Relaxed structures from a DFT study of the aqueous cleavage of the Si-C bond of Si(OH)3-C2H5 (a cluster model of a low-k film, as made or after a plasma) by OH⁻; 3 further explicit waters

They can include metastable forms and fragments. Learned potentials proposed many of the starting structures.

The reactants' complex (2 C, 15 H, 7 O and 1 Si atoms, charge -1, singlet), relaxed in B3LYP-D4 in a continuum of water:
25
pbc="F F F"
C -1.124 -0.66 2.519
C -1.747 -0.972 1.148
Si -0.638 -0.584 -0.307
O -1.461 -1.123 -1.65
O -0.223 0.963 -0.395
O 0.715 -1.572 -0.228
O 2.664 -0.577 1.506
O 1.504 1.869 1.302
O -0.363 -0.209 -4.033
O 0.572 1.93 -2.655
H -1.805 -0.91 3.349
H -0.87 0.408 2.613
H -0.192 -1.228 2.677
H -2.69 -0.408 1.025
H -2.028 -2.04 1.096
H -1.086 -0.859 -2.524
H 2.289 0.343 1.531
H 1.425 -1.268 0.382
H 2.517 -0.931 2.396
H 0.793 1.534 0.65
H 1.018 2.115 2.103
H 0.026 0.608 -3.623
H 0.399 -0.739 -4.312
H 0.251 1.579 -1.749
H 0.054 2.731 -2.82

The products' complex (2 C, 15 H, 7 O and 1 Si atoms, charge -1, singlet), relaxed in B3LYP-D4 in a continuum of water:
25
pbc="F F F"
C 0.981 -1.858 -0.64
C -0.389 -2.317 -1.137
Si -1.436 1.382 0.153
O -0.631 1.454 -1.29
O -0.531 1.022 1.401
O -2.704 0.335 -0.121
O -2.2 2.835 0.424
O -0.766 -1.313 2.606
O 2.037 1.334 1.472
O 2.087 1.794 -1.192
H 1.691 -1.734 -1.474
H 0.912 -0.893 -0.116
H 1.418 -2.586 0.063
H -0.825 -1.589 -1.841
H -0.33 -3.286 -1.658
H 0.345 1.614 -1.267
H -1.1 -2.436 -0.302
H -2.461 -0.552 -0.423
H -2.744 3.182 -0.299
H -0.691 -0.433 2.125
H -0.657 -1.979 1.912
H 2.411 0.469 1.697
H 1.028 1.197 1.464
H 2.367 2.71 -1.341
H 2.188 1.647 -0.214

An intermediate (2 C, 15 H, 7 O and 1 Si atoms, charge -1, singlet), relaxed in B3LYP-D4 in a continuum of water:
25
pbc="F F F"
C 3.054 0.991 0.603
C 2.275 0.683 -0.688
Si 0.421 0.454 -0.385
O 0.095 2.182 -0.701
O -0.549 -0.025 -1.721
O -0.304 0.652 1.159
O -3.08 0.964 0.896
O -2.926 -1.214 -0.92
O -1.453 -2.799 0.846
O 0.598 -1.303 0.059
H 4.134 1.117 0.417
H 2.943 0.182 1.344
H 2.694 1.917 1.08
H 2.43 1.5 -1.413
H 2.688 -0.229 -1.153
H -0.768 2.473 -0.375
H -0.808 0.75 -2.243
H -0.291 -0.166 1.676
H -2.112 0.957 1.066
H -3.185 0.224 0.259
H -2.107 -0.808 -1.294
H -2.563 -1.857 -0.268
H -1.606 -2.595 1.781
H -0.661 -2.241 0.583
H 1.082 -1.807 -0.609
